Relaxed structures: amorphous SiO2/HfO2 with an oxide layer of 50% B and 50% C

Each slab has the added oxide between SiO2 below and HfO2 above. Learned potentials melted, quenched and relaxed it. DFT then relaxed only its middle, for up to 12 steps.

A slab (B4C4Hf24O110Si24), relaxed in r2SCAN:
166
Lattice="10.5 0 0 0 10.5 0 0 0 30" pbc="T T F"
O 7.549 8.555 5.429
O 9.002 6.321 5.61
O 10.416 8.448 5.566
O 5.518 10.246 5.773
O 6.22 2.295 5.96
Si 8.935 7.883 5.97
O 3.552 1.296 6.07
O 8.865 1.651 6.154
O 2.024 6.709 6.223
O 2.268 9.375 6.182
O 0.997 1.225 6.299
O 8.237 4.099 6.42
O 0.493 4.634 6.369
Si 5.123 1.172 6.451
Si 1.264 8.144 6.469
Si 6.49 9.203 6.508
Si 9.44 5.14 6.638
Si 2.34 0.419 6.705
Si 7.66 2.62 6.672
Si 10.136 1.412 7.124
Si 1.809 5.321 7.089
O 3.163 4.462 7.391
O 5.609 8.139 7.363
O 8.773 8.165 7.578
O 7.305 10.165 7.556
O 9.89 0.076 8.002
O 0.75 8.021 8.018
O 5.156 1.197 8.088
O 9.471 5.821 8.116
O 10.246 2.674 8.152
O 2.434 0.303 8.314
O 7.465 2.416 8.277
Si 8.641 9.618 8.28
O 1.423 5.681 8.642
O 5.323 3.706 8.789
Si 4.047 4.688 8.783
O 4.529 6.225 8.795
Si 0.167 6.698 8.815
Si 5.025 7.752 8.839
Si 6.013 2.256 8.985
O 3.753 8.69 9.256
Si 2.839 9.986 9.642
Si 10.3 2.833 9.747
O 6.262 7.84 9.899
O 8.43 9.431 9.851
O 1.338 2.561 10.211
O 3.306 4.33 10.18
O 10.314 7.134 10.293
O 9.913 4.286 10.392
O 6.196 1.77 10.506
O 9.304 1.786 10.47
O 1.473 9.683 10.499
O 3.734 0.433 10.599
Si 7.329 8.679 10.777
Si 2.331 3.476 11.126
O 6.511 9.795 11.568
Si 9.807 7.356 11.805
O 8.233 7.782 11.786
Si 6.385 0.876 11.857
O 1.436 4.473 12.043
Si 10.311 4.47 11.98
Si 3.546 0.926 12.138
Si 9.28 1.675 12.096
O 3.091 2.479 12.133
O 6.731 4.616 12.133
Si 1.005 9.904 12.058
O 10.362 0.509 12.413
C 6.05 5.53 12.352
O 0.296 8.47 12.481
O 7.768 1.343 12.582
O 9.837 5.907 12.555
O 5.364 6.44 12.57
O 9.729 3.13 12.719
O 5.043 0.962 12.779
O 2.392 10.444 12.78
O 0.997 9.343 15.139
O 3.505 2.712 15.38
O 3.683 6.18 15.492
B 10.203 8.968 15.464
O 9.277 9.965 15.504
C 2.702 5.645 15.805
O 9.952 7.688 15.844
O 3.237 9.875 15.757
B 2.098 9.166 15.883
O 1.722 5.112 16.133
O 7.241 7.176 16.051
O 5.656 8.737 16.05
C 2.818 2.337 16.236
C 6.779 8.29 16.407
O 9.15 4.66 16.569
O 9.632 2.251 16.746
O 7.07 1.41 17.019
O 2.138 8.257 17.009
Hf 8.811 0.503 17.087
O 2.133 1.969 17.1
Hf 8.985 6.541 17.086
B 9.611 3.53 17.21
O 7.471 9.01 17.293
Hf 4.092 9.159 17.402
O 10.022 3.726 18.512
O 10.259 10.028 18.497
O 4.73 2.882 18.586
O 10.372 7.007 18.597
O 4.948 7.603 18.55
Hf 6.281 1.712 18.748
O 5.279 10.319 18.717
O 7.817 6.909 18.821
O 2.784 9.974 18.811
Hf 1.21 8.581 18.859
O 7.823 0.239 19.273
Hf 6.742 8.689 19.297
O 7.409 3.207 19.773
O 3.178 5.078 20.103
O 2.563 7.874 20.176
Hf 3.925 3.284 20.328
Hf 4.099 6.799 20.281
Hf 3.918 0.07 20.41
Hf 9.548 3.531 20.355
B 6.996 4.395 20.382
Hf 9.28 6.831 20.354
Hf 9.434 10.289 20.375
O 2.806 1.655 20.559
O 5.717 4.78 20.713
O 8.085 5.134 20.741
O 8.158 8.59 20.697
O 5.403 1.507 20.805
O 10.213 1.619 20.787
O 0.166 8.627 20.757
O 0.089 5.159 20.872
O 5.355 8.605 20.859
O 4.217 3.336 22.497
O 9.469 3.34 22.487
O 4.218 6.833 22.496
O 9.469 6.832 22.486
O 4.222 10.333 22.494
O 9.472 10.332 22.486
O 1.496 3.328 22.688
O 6.743 3.332 22.691
O 1.497 6.828 22.69
O 6.745 6.831 22.692
O 1.499 10.329 22.685
O 6.746 10.331 22.687
Hf 0.387 1.577 22.97
Hf 5.634 1.58 22.98
Hf 0.383 5.078 22.973
Hf 5.631 5.082 22.982
Hf 0.386 8.577 22.971
Hf 5.635 8.582 22.98
Hf 2.967 3.327 24.081
Hf 8.221 3.331 24.074
Hf 2.968 6.827 24.081
Hf 8.222 6.829 24.075
Hf 2.969 10.327 24.078
Hf 8.223 10.329 24.072
O 9.516 1.583 24.44
O 9.515 5.083 24.447
O 9.517 8.58 24.442
O 1.822 1.576 24.502
O 4.264 1.581 24.452
O 7.077 1.58 24.501
O 1.821 5.076 24.503
O 4.262 5.082 24.455
O 7.075 5.081 24.505
O 1.822 8.579 24.502
O 4.264 8.58 24.451
O 7.076 8.582 24.502

A slab (B4C4Hf24O110Si24), relaxed in r2SCAN:
166
Lattice="10.5 0 0 0 10.5 0 0 0 29" pbc="T T F"
O 5.884 4.93 5.01
O 6.747 2.186 5.096
O 7.482 9.965 5.162
O 4.007 6.961 5.295
O 6.456 7.503 5.308
O 4.28 2.982 5.459
O 2.08 8.963 5.503
O 2.395 1.121 5.578
O 1.597 6.34 5.632
Si 5.82 3.424 5.666
O 1.711 3.65 5.662
Si 5.43 6.338 5.738
Si 7.099 0.85 5.963
Si 2.645 7.499 5.984
O 8.898 7.745 6.021
Si 7.484 8.54 5.974
Si 2.865 2.581 6.099
O 9.919 5.189 6.082
Si 1.023 4.974 6.273
Si 1.762 10.338 6.333
O 0.201 0.15 6.662
O 5.765 0.5 6.862
Si 9.241 6.435 6.911
O 8.332 1.097 6.982
O 6.34 3.605 7.207
O 5.428 6.012 7.353
O 7.07 8.876 7.522
O 7.943 5.783 7.602
O 2.886 7.628 7.589
O 3.097 2.569 7.698
Si 9.657 0.679 7.793
O 2.472 10.2 7.777
O 1.308 4.886 7.875
Si 6.574 5.019 7.989
O 10.321 6.966 8.032
Si 6.027 9.979 8.113
Si 3.154 8.936 8.511
O 10.076 2.051 8.587
O 4.735 9.194 8.641
Si 0.321 5.58 8.973
O 9.623 10.167 9.077
Si 3.164 3.382 9.173
O 6.591 0.236 9.424
O 6.456 4.773 9.556
O 3.259 5.014 9.64
O 10.053 4.27 9.676
O 4.568 2.851 9.822
Si 0.208 2.742 9.859
O 1.818 2.882 9.917
O 2.475 8.864 9.921
O 1.036 6.129 10.281
Si 5.854 3.604 10.508
Si 9.859 0.005 10.68
O 7.018 2.482 10.712
Si 6.962 0.851 10.875
Si 2.469 5.707 10.945
O 10.429 1.544 10.963
O 8.355 0.123 11.328
O 0.326 9.301 11.279
Si 1.874 8.666 11.379
O 2.525 7.161 11.739
O 5.397 4.381 11.864
O 5.861 0.635 12.042
O 2.768 4.587 12.105
O 2.586 9.617 12.457
Si 4.141 4.11 12.875
O 10.304 5.476 13.193
O 4.335 2.548 13.255
Si 5.193 1.169 13.431
O 8.837 2.945 13.395
C 10.482 6.564 13.537
B 3.478 9.46 13.464
C 9.306 1.942 13.74
O 0.153 7.674 13.848
O 4.165 0.037 13.883
O 9.768 0.923 14.066
O 3.639 8.223 14.069
O 4.185 5.074 14.193
O 6.379 1.252 14.558
B 3.442 5.785 15.064
O 1.564 9.896 15.166
O 2.107 5.615 15.3
B 4.176 8.096 15.322
O 2.144 2.221 15.545
C 0.543 9.743 15.653
O 4.11 6.769 15.86
O 4.636 9.14 15.998
Si 6.524 1.874 16.06
O 5.321 2.959 16.154
O 10.009 9.569 16.188
O 7.973 2.406 16.453
C 1.566 2.755 16.463
B 1.39 5.825 16.481
O 0.066 6.106 16.489
O 0.283 2.912 16.597
O 5.984 0.862 17.352
O 2.314 3.249 17.508
O 2.096 5.707 17.676
Hf 4.37 2.616 17.809
O 7.895 4.629 17.914
O 8.131 7.972 17.859
Hf 4.516 9.678 17.883
O 3.31 0.844 18.004
Hf 9.27 2.901 18.024
Hf 9.242 6.205 18.044
O 5.502 7.839 17.985
O 2.986 8.238 17.971
O 4.795 4.57 18.205
Hf 4.121 6.428 18.247
O 8.736 0.859 18.282
Hf 9.425 9.466 18.389
O 10.3 4.708 18.888
O 10.449 7.641 18.921
O 0.759 10 18.921
O 0.503 2.392 19.239
Hf 1.666 4.315 19.306
Hf 7.027 0.99 19.428
O 5.736 2.563 19.358
Hf 1.944 1.056 19.512
Hf 6.622 4.499 19.494
Hf 6.808 7.904 19.513
Hf 1.768 8.18 19.512
O 5.823 9.836 19.487
O 5.58 6.256 19.836
O 3.024 2.815 19.937
O 8.171 2.825 19.894
O 2.781 6.265 19.925
O 8.146 6.263 19.933
O 8.283 9.591 20.005
O 3.015 9.754 20.049
O 1.782 1.008 21.607
O 7.034 1.005 21.609
O 1.778 4.495 21.618
O 7.029 4.495 21.611
O 1.781 7.994 21.607
O 7.032 7.996 21.605
O 4.307 0.998 21.798
O 9.557 1.002 21.806
O 4.303 4.494 21.811
O 9.554 4.499 21.814
O 4.303 7.992 21.796
O 9.554 8 21.802
Hf 3.187 2.745 22.097
Hf 8.439 2.749 22.099
Hf 3.186 6.243 22.096
Hf 8.439 6.248 22.094
Hf 3.191 9.746 22.084
Hf 8.441 9.75 22.093
Hf 0.526 0.999 23.192
Hf 5.773 0.995 23.189
Hf 0.523 4.498 23.201
Hf 5.774 4.493 23.194
Hf 0.523 7.998 23.189
Hf 5.772 7.993 23.184
O 1.815 2.745 23.571
O 4.623 2.741 23.623
O 7.063 2.747 23.569
O 9.875 2.748 23.628
O 4.624 6.248 23.62
O 7.062 6.247 23.561
O 1.813 6.25 23.568
O 9.873 6.253 23.622
O 4.624 9.743 23.61
O 7.062 9.746 23.556
O 9.876 9.749 23.62
O 1.815 9.75 23.552

A slab (B4C4Hf24O110Si24), relaxed in r2SCAN:
166
Lattice="10.5 0 0 0 10.5 0 0 0 30" pbc="T T F"
O 0.84 8.941 5.42
O 9.098 7.178 5.662
O 5.346 7.885 5.739
O 3.725 9.862 5.683
O 8.989 4.465 5.924
O 6.382 10.398 5.873
O 1.665 0.791 5.986
O 8.192 1.866 6.079
O 4.191 5.452 6.115
O 6.791 5.821 6.139
Si 2.143 9.735 6.124
O 2.261 3.598 6.151
Si 9.937 8.491 6.199
Si 5.168 9.394 6.306
O 8.937 9.77 6.288
Si 8.383 5.905 6.409
Si 5.375 6.476 6.537
Si 7.77 0.373 6.587
Si 1.586 2.216 6.749
Si 9.028 3.075 6.776
Si 2.922 4.879 6.943
O 0.037 2.566 6.955
O 1.899 6.135 7.182
O 2.336 8.826 7.485
O 10.449 7.977 7.653
O 5.347 9.317 7.935
O 8.534 5.994 8.034
Si 1.474 7.513 7.961
O 2.355 1.893 8.135
O 5.153 6.781 8.134
O 7.542 0.557 8.183
O 8.458 3.424 8.274
O 3.437 4.273 8.373
Si 5.214 8.133 9.05
Si 8.52 4.809 9.144
Si 2.932 2.97 9.188
O 1.633 7.213 9.524
Si 7.937 0.801 9.704
O 9.553 0.853 9.828
O 3.942 8.628 9.915
O 9.873 4.935 10.032
O 4.03 2.237 10.116
O 1.716 3.424 10.14
O 7.301 4.892 10.21
O 6.324 7.806 10.203
O 7.204 2.027 10.488
O 0.774 9.474 10.453
O 7.508 10.044 10.635
Si 1.195 7.953 10.894
Si 10.448 0.239 11.042
Si 3.679 9.031 11.466
O 3.376 0.11 11.598
Si 3.839 1.656 11.632
Si 10.153 5.402 11.57
O 0.189 6.924 11.614
O 0.62 1.556 11.682
Si 1.375 2.987 11.653
Si 7.288 5.016 11.844
Si 6.249 7.746 11.846
O 2.405 8.167 11.934
Si 6.766 2.07 12.069
Si 8.005 9.969 12.194
O 9.608 10.03 12.234
O 0.587 4.256 12.271
O 6.242 6.18 12.262
O 4.934 8.543 12.343
O 5.232 1.741 12.374
O 2.772 2.617 12.403
O 8.752 5.453 12.354
O 6.987 3.592 12.543
O 7.45 8.522 12.641
O 7.532 0.876 12.882
O 1.348 0.313 14.519
C 1.067 1.238 15.142
O 8.626 9.496 15.259
C 7.517 9.623 15.605
O 0.724 2.207 15.727
O 6.412 9.762 15.923
O 7.806 3.954 16.954
O 2.534 0.939 17.095
B 6.999 2.994 17.41
O 7.667 1.643 17.65
O 6.434 7.006 17.625
O 5.7 3.048 17.737
C 5.284 7.037 17.753
C 8.92 1.454 17.927
O 4.131 7.035 17.864
B 3.467 0.617 18.049
O 0.763 4.367 18.023
O 9.373 0.279 18.093
Hf 1.528 2.363 18.113
O 9.726 2.459 18.062
O 4.253 10.05 18.219
O 2.924 3.902 18.489
Hf 8.986 4.591 18.474
O 9.416 6.455 18.509
B 1.861 4.782 18.751
O 3.464 1.579 19.127
Hf 4.795 3.267 19.522
O 7.311 4.306 19.617
O 0.983 1.437 19.774
O 1.888 5.647 19.791
O 0.916 8.587 19.902
O 6.01 8.716 19.963
O 5.913 1.603 20.054
Hf 4.952 10.332 20.119
Hf 10.139 10.271 20.079
Hf 10.042 6.934 20.321
O 9.961 4.622 20.372
O 4.794 5.068 20.463
O 8.944 8.744 20.542
O 8.794 0.996 20.73
O 3.204 3.207 21.234
O 8.326 6.549 21.324
O 3.256 10.365 21.281
B 9.828 3.732 21.407
Hf 6.888 5.092 21.433
Hf 3.049 5.368 21.443
Hf 2.057 1.619 21.508
O 3.445 7.261 21.538
Hf 7.164 8.361 21.485
Hf 7.261 1.769 21.599
Hf 2.05 8.594 21.57
O 8.564 3.47 21.871
O 0.701 10.383 21.933
O 0.483 3.162 21.963
O 5.96 3.338 22.03
O 0.767 6.959 22.009
O 6.249 10.368 21.963
O 5.983 6.835 22.072
O 1.938 1.606 23.646
O 7.186 1.617 23.638
O 1.939 5.112 23.645
O 7.189 5.103 23.637
O 1.936 8.608 23.645
O 7.184 8.605 23.637
O 4.66 1.611 23.832
O 9.912 1.611 23.832
O 4.663 5.109 23.83
O 9.915 5.111 23.837
O 4.658 8.611 23.833
O 9.91 8.611 23.831
Hf 0.532 3.36 24.128
Hf 5.783 3.36 24.123
Hf 0.531 6.861 24.13
Hf 5.778 6.86 24.12
Hf 0.529 10.36 24.128
Hf 5.775 10.36 24.12
Hf 3.197 1.608 25.228
Hf 8.444 1.609 25.221
Hf 3.2 5.108 25.226
Hf 8.444 5.107 25.224
Hf 3.194 8.608 25.229
Hf 8.442 8.608 25.221
O 1.908 3.361 25.598
O 7.155 3.362 25.599
O 1.906 6.861 25.601
O 4.348 6.858 25.649
O 7.154 6.857 25.59
O 1.903 10.359 25.6
O 7.152 10.361 25.586
O 9.593 10.359 25.65
O 4.35 3.359 25.651
O 9.597 3.358 25.652
O 9.594 6.861 25.653
O 4.346 10.36 25.652

A slab (B4C4Hf24O110Si24), relaxed in r2SCAN:
166
Lattice="10.5 0 0 0 10.5 0 0 0 30" pbc="T T F"
O 9.739 0.756 5.414
O 1.187 9.284 5.543
O 9.006 8.667 5.741
O 8.738 3.546 5.84
O 8.251 6.157 5.825
Si 10.173 9.781 6
O 3.973 8.956 6.143
O 2.245 6.961 6.2
O 6.047 0.08 6.258
Si 9.345 2.083 6.324
O 5.645 2.652 6.35
O 3.972 4.904 6.349
O 6.487 8.022 6.412
Si 2.411 8.58 6.415
Si 8.047 7.609 6.538
Si 8.325 4.835 6.762
Si 5.438 9.182 6.818
O 3.032 2.526 6.868
O 0.265 2.458 6.99
Si 4.377 3.445 6.982
Si 6.451 1.424 7.062
Si 2.793 5.747 7.129
O 8.058 1.578 7.184
Si 1.647 2.975 7.623
O 1.712 4.614 7.6
O 6.914 4.845 7.609
O 10.213 9.863 7.621
O 9.506 5.06 7.875
O 2.159 9.079 7.951
O 8.411 7.379 8.147
O 3.34 6.514 8.441
O 4.755 3.789 8.542
O 0.404 7.352 8.544
O 5.422 9.258 8.461
O 5.941 1.275 8.595
Si 0.667 8.96 8.565
Si 9.608 6.411 8.773
Si 6.05 4.673 8.99
O 1.731 2.239 9.052
Si 6.051 10.369 9.461
O 5.456 5.938 9.794
O 7.63 10.223 9.823
Si 3.893 6.39 9.923
O 7.036 3.888 9.98
O 0.709 9.583 10.062
O 3.355 0.408 10.315
Si 2.54 1.807 10.343
O 9.462 6.037 10.341
O 9.594 1.034 10.749
O 3.6 2.941 10.739
O 2.855 5.419 10.699
O 3.907 7.75 10.786
O 5.559 10.257 11.022
Si 0.401 0.215 11.191
Si 8.13 0.512 11.158
O 1.458 1.409 11.483
Si 7.164 3.434 11.52
O 7.308 1.833 11.588
Si 4.159 0.147 11.73
Si 9.588 5.415 11.845
O 8.519 4.19 12.052
O 0.647 5.009 12.134
Si 4.206 3.084 12.24
O 5.711 3.732 12.25
Si 2.25 5.309 12.206
Si 3.725 7.839 12.398
O 8.275 10.047 12.474
O 3.559 9.439 12.649
O 0.157 9.951 12.6
O 4.263 1.491 12.673
O 3.109 4.101 12.924
O 9.218 6.571 12.944
O 2.547 6.798 12.857
O 5.097 7.37 13.128
B 9.434 9.847 13.196
O 6.998 6.079 13.579
B 5.681 6.345 13.783
B 8.163 6.749 13.779
O 9.404 9.609 14.527
O 4.917 5.439 14.56
O 8.232 7.549 14.903
O 6.399 0.705 15.252
O 2.892 1.042 15.436
B 8.737 8.803 15.376
O 0.112 2.17 15.688
C 9.557 2.579 15.943
C 5.147 5.646 15.857
C 5.767 0.054 15.962
C 2.236 0.3 16.026
O 8.476 2.975 16.12
O 5.824 6.735 16.052
O 5.103 9.862 16.636
O 1.567 10.014 16.578
O 4.73 4.869 16.707
O 8.435 9.014 16.654
Hf 7.549 7.084 17.131
O 8.924 5.797 17.304
O 6.668 5.839 18.546
O 10.245 0.535 18.627
O 3.207 0.571 18.647
O 9.981 3.308 18.605
O 6.953 8.348 18.625
O 6.712 0.39 18.726
O 6.75 3.249 18.663
O 3.461 3.371 18.662
O 10.252 8.515 18.771
O 3.229 8.551 18.758
Hf 5.056 4.415 18.937
Hf 8.45 4.464 18.851
Hf 1.46 9.923 19.043
Hf 8.57 9.896 19.044
Hf 4.877 9.975 19.115
O 1.472 6.212 19.928
O 4.758 6.099 20.086
Hf 3.126 2.135 20.179
Hf 10.29 2.111 20.163
O 8.625 6.092 20.151
Hf 6.718 7.166 20.244
Hf 6.764 1.915 20.251
Hf 3.095 7.249 20.257
Hf 10.318 7.227 20.273
O 1.469 0.831 20.429
O 8.527 0.859 20.444
O 4.93 0.891 20.49
O 5.122 8.621 20.644
O 1.471 3.288 20.74
O 5.089 3.412 20.702
O 8.42 3.397 20.696
O 8.42 8.628 20.688
O 1.48 8.676 20.723
O 3.246 2.228 22.35
O 10.221 2.228 22.347
O 3.256 7.48 22.343
O 6.746 7.477 22.348
O 10.236 7.478 22.345
O 6.734 2.226 22.353
O 3.244 4.755 22.546
O 10.238 4.753 22.545
O 3.241 10.007 22.536
O 6.74 10.007 22.545
O 10.237 10.006 22.538
O 6.74 4.756 22.551
Hf 1.489 3.647 22.83
Hf 4.992 3.642 22.839
Hf 8.486 3.641 22.836
Hf 1.49 8.897 22.823
Hf 4.992 8.892 22.826
Hf 8.488 8.892 22.829
Hf 3.238 0.978 23.931
Hf 6.736 0.979 23.938
Hf 10.233 0.979 23.93
Hf 3.247 6.233 23.93
Hf 6.744 6.233 23.937
Hf 10.242 6.231 23.931
O 1.48 2.277 24.297
O 4.986 2.275 24.315
O 8.479 2.276 24.314
O 1.497 7.531 24.294
O 4.997 7.529 24.306
O 8.493 7.528 24.308
O 1.487 10.338 24.348
O 1.493 5.091 24.354
O 4.991 5.087 24.362
O 8.495 5.085 24.36
O 4.984 10.332 24.354
O 8.489 10.333 24.356

A slab (B4C4Hf24O110Si24), relaxed in r2SCAN:
166
Lattice="10.5 0 0 0 10.5 0 0 0 29" pbc="T T F"
O 8.508 2.124 5.087
O 2.84 7.321 5.137
O 8 7.351 5.098
O 0.157 7.94 5.054
O 0.565 1.267 5.241
O 5.884 2.443 5.326
O 5.411 6.386 5.302
O 2.162 9.77 5.251
O 3.276 1.653 5.458
O 7.429 4.682 5.455
O 9.048 9.944 5.452
Si 1.643 8.293 5.634
Si 9.534 1 5.72
Si 9.2 8.319 5.704
Si 7.337 3.072 5.76
Si 6.974 6.236 5.773
Si 1.981 0.748 5.867
Si 3.934 6.487 5.996
O 3.195 5.057 6.221
Si 4.66 1.943 6.276
O 4.979 0.571 7.092
O 1.437 8.235 7.231
O 9.583 1.3 7.323
O 9.196 7.953 7.306
O 7.467 2.858 7.368
O 4.41 3.12 7.365
O 7.012 6.582 7.375
O 4.149 7.168 7.438
O 1.915 0.639 7.512
Si 3.121 4.091 7.509
O 1.792 3.168 7.641
O 7.395 0.229 7.938
Si 8.22 1.629 8.126
Si 5.835 0.018 8.345
Si 8.152 7.243 8.335
Si 1.863 1.843 8.604
O 5.353 9.027 8.72
Si 1.403 8.285 8.815
O 3.128 4.955 8.857
Si 4.299 7.816 8.897
O 8.662 6.027 9.284
O 0.894 6.853 9.395
O 7.694 8.39 9.39
O 2.916 8.519 9.35
O 3.207 1.894 9.545
O 0.455 9.395 9.529
O 8.475 2.142 9.611
O 5.774 0.947 9.661
O 0.67 1.801 9.681
O 4.623 6.638 10.027
Si 3.623 5.343 10.334
Si 8.613 5.77 10.896
O 4.183 3.953 11.001
Si 0.967 6.58 11.003
Si 7.704 8.607 11.001
Si 3.567 2.417 11.061
Si 8.384 2.696 11.123
Si 0.169 9.372 11.142
Si 6.048 0.777 11.241
O 8.008 4.287 11.199
Si 0.721 1.76 11.313
O 2.38 5.834 11.274
O 10.155 5.733 11.432
O 9.076 9.349 11.423
O 6.513 9.678 11.472
O 7.769 7.043 11.558
O 0.874 8.034 11.74
O 0.748 0.215 11.811
O 4.625 1.395 11.806
O 7.222 1.767 11.794
O 2.111 2.447 11.812
O 9.846 2.472 11.814
O 3.634 9.024 12.401
C 4.278 8.372 13.109
O 4.931 7.728 13.827
O 1.744 3.863 14.502
O 2.19 6.681 14.765
O 1.716 1.68 15.029
C 1.369 2.869 15.215
O 6.504 4.883 15.272
O 2.078 8.815 15.417
C 2.409 7.61 15.607
C 6.186 5.677 16.035
O 4.24 10.364 16.136
Hf 1.979 5.095 16.195
O 6.526 9.257 16.24
B 5.376 9.808 16.202
O 0.657 3.256 16.276
Hf 1.932 0.123 16.529
O 3.652 4.053 16.583
O 10.412 0.323 16.692
O 0.243 6.077 16.688
O 8.479 7 16.655
O 2.973 7.184 16.73
O 5.845 6.492 16.811
B 9.144 0.323 17.179
O 8.295 1.395 17.243
B 9.68 6.681 17.202
O 2.223 1.761 17.86
O 8.707 9.659 17.919
Hf 7.357 8.057 17.966
O 2.263 9.603 18.102
Hf 3.82 2.969 18.211
O 5.783 3.9 18.28
O 1.87 4.369 18.279
Hf 0.393 2.772 18.412
O 9.024 3.783 18.39
O 5.423 8.744 18.406
Hf 7.258 2.46 18.636
O 9.649 7.023 18.63
O 5.24 1.403 18.69
Hf 3.397 8.174 18.694
O 1.617 7.219 19.125
O 7.211 6.281 19.324
O 10.245 1.218 19.405
O 3.959 6.286 19.569
B 0.268 7.407 19.625
Hf 5.608 5.136 19.848
Hf 5.651 10.21 19.836
Hf 8.996 5.181 19.854
Hf 9.141 10.217 19.907
O 7.431 0.983 19.952
Hf 2.032 5.373 19.98
O 7.353 8.949 20.131
O 0.391 3.787 20.242
O 3.785 3.78 20.16
O 0.001 8.689 20.221
O 7.334 3.818 20.342
O 3.942 9.154 20.368
O 0.164 6.264 20.533
O 2.069 4.89 21.965
O 5.566 4.897 21.962
O 9.067 4.891 21.96
O 2.07 10.138 21.964
O 5.567 10.146 21.96
O 9.064 10.142 21.961
O 2.067 2.361 22.156
O 5.566 2.369 22.155
O 9.068 2.364 22.157
O 2.067 7.611 22.158
O 5.567 7.619 22.161
O 9.067 7.614 22.151
Hf 0.318 3.478 22.446
Hf 3.816 3.482 22.446
Hf 7.317 3.482 22.443
Hf 0.317 8.727 22.443
Hf 3.815 8.73 22.448
Hf 7.317 8.732 22.444
Hf 2.066 0.892 23.548
Hf 5.566 0.895 23.545
Hf 9.065 0.893 23.546
Hf 2.066 6.141 23.549
Hf 5.566 6.145 23.549
Hf 9.066 6.144 23.543
O 0.317 4.848 23.917
O 3.818 4.849 23.921
O 7.317 4.85 23.917
O 0.315 10.098 23.915
O 3.818 10.099 23.921
O 7.317 10.1 23.919
O 0.316 2.039 23.975
O 3.816 2.041 23.972
O 7.315 2.043 23.97
O 0.314 7.29 23.972
O 3.814 7.291 23.976
O 7.32 7.292 23.971

A slab (B4C4Hf24O110Si24), relaxed in r2SCAN:
166
Lattice="10.5 0 0 0 10.5 0 0 0 30" pbc="T T F"
O 2.934 7.616 5.333
O 2.021 5.082 5.486
O 2.283 10.496 5.701
O 10.009 3.853 5.852
O 4.697 5.555 5.891
Si 3.159 6.142 6.017
O 1.854 2.555 6.106
O 7.084 4.106 6.107
Si 2.674 8.983 6.215
Si 1.091 3.98 6.285
O 6.705 0.15 6.465
Si 2.622 1.268 6.685
O 4.266 1.364 6.672
Si 8.585 3.684 6.698
O 9.384 10.019 6.662
Si 6.032 5.204 6.781
O 4.204 9.258 6.792
O 8.49 2.088 7.042
O 6.965 6.523 7.034
O 1.292 8.655 7.046
Si 5.177 0.056 7.072
Si 8.154 0.487 7.193
O 9.471 7.399 7.265
Si 10.236 8.835 7.457
O 2.877 6.383 7.604
O 1.141 4.42 7.851
O 8.774 4.814 7.878
Si 8.352 6.4 7.897
O 2.164 1.002 8.244
O 5.543 4.683 8.255
O 5.476 10.496 8.634
Si 2.068 5.465 8.667
O 8.065 0.122 8.771
O 10.206 9.215 9.038
O 3.961 2.509 9.168
O 8.207 7.099 9.339
Si 4.59 3.986 9.383
O 3.253 4.881 9.604
O 1.159 6.46 9.566
Si 2.685 1.626 9.68
Si 6.78 10.451 9.705
Si 8.962 8.42 9.991
O 1.553 2.589 10.39
O 7.605 9.245 10.545
O 6.49 1.236 10.631
O 3.145 0.476 10.748
O 5.539 3.803 10.671
O 8.157 3.326 11.004
Si 0.461 6.488 11.034
O 9.85 7.664 11.15
Si 6.665 2.756 11.171
O 0.014 4.907 11.218
O 4.687 8.867 11.425
Si 1.023 3.594 11.577
O 4.091 6.565 11.9
B 4.999 7.618 11.949
Si 3.893 10.198 11.98
O 2.393 4.302 12.163
O 1.524 6.765 12.224
O 6.222 7.41 12.523
O 0.055 2.873 12.621
Si 2.8 5.825 12.575
O 4.834 0.702 12.811
O 6.619 2.752 12.807
Hf 8.7 3.666 12.904
O 2.865 9.606 13.095
O 7.859 5.421 13.366
Si 6.799 6.556 13.797
Hf 6.094 1.338 14.186
O 3.129 5.741 14.167
O 6.949 10.111 14.311
O 8.229 2.161 14.401
O 5.467 5.902 14.516
B 4.233 6.486 14.525
O 4.264 2.814 14.649
Si 3.075 9.119 14.625
O 4.068 7.819 14.757
O 7.457 7.575 14.882
O 1.541 8.758 15.044
C 3.191 2.965 15.095
O 9.591 3.724 15.071
Si 7.664 9.112 15.347
O 9.283 9.406 15.261
C 8.958 2.701 15.363
O 2.132 3.109 15.518
O 3.898 10.188 15.537
Si 0.167 8.835 15.867
O 10.291 7.201 16.157
O 6.136 1.502 16.282
O 8.924 2.14 16.516
O 6.994 9.378 16.86
C 9.403 7.019 17.104
O 0.494 9.813 17.111
Hf 4.95 0.166 17.209
O 4.085 4.599 17.312
O 8.934 5.878 17.35
O 5.926 5.827 17.546
C 5.313 4.712 17.574
O 3.634 1.47 17.698
O 9.066 8.053 17.76
Hf 7.547 2.001 17.971
O 6.11 3.724 18.023
B 1.461 9.949 18.044
O 2.527 9.103 18.104
O 0.991 6.758 18.512
O 1.226 3.783 18.643
O 6.293 0.583 18.749
O 8.812 0.605 18.813
Hf 2.506 5.493 18.765
O 8.604 3.563 18.898
Hf 7.547 5.342 18.883
Hf 7.756 9.297 18.892
O 1.29 0.458 18.968
Hf 2.603 2.263 19.126
O 3.646 7.207 19.12
O 6.95 7.366 19.241
B 3.085 8.614 19.334
O 4.321 9.407 19.633
O 3.698 4.022 19.764
O 9.617 8.984 20.074
Hf 10.302 3.807 20.186
Hf 0.224 7.263 20.22
Hf 10.174 0.472 20.397
O 9.277 5.68 20.371
Hf 5.293 7.676 20.364
O 2.121 8.545 20.496
O 1.097 2.169 20.625
O 1.534 5.501 20.57
O 3.628 1.59 20.69
O 6.657 4.942 20.658
O 6.682 9.444 20.711
O 9.144 2.14 20.949
Hf 5.04 0.262 21.395
Hf 4.917 4.078 21.387
O 4.188 6.098 21.521
O 5.979 2.307 21.622
O 6.54 7.236 21.957
O 0.958 0.064 22.116
O 4.486 8.756 22.118
O 8.969 0.039 22.24
O 0.594 3.92 22.242
O 0.812 7.18 22.256
Hf 2.17 1.928 22.378
Hf 7.775 1.785 22.531
O 3.218 3.746 22.531
Hf 7.809 5.608 22.496
O 8.855 7.398 22.494
Hf 2.112 5.541 22.556
Hf 2.401 8.965 22.565
O 8.464 3.704 22.735
O 3.397 0.388 22.803
O 6.468 0.201 22.899
Hf 7.471 8.907 22.901
O 5.899 5.12 23.276
Hf 5.026 6.984 23.355
O 3.031 7.131 23.616
Hf 10.277 0.137 23.829
Hf 10.101 3.753 23.936
O 0.989 1.969 24.041
Hf 10.215 7.291 23.955
O 8.985 1.788 24.223
O 1.07 9.016 24.195
O 0.981 5.395 24.264
O 9.005 5.578 24.276
O 6.301 8.111 24.306
O 9.043 9.048 24.38
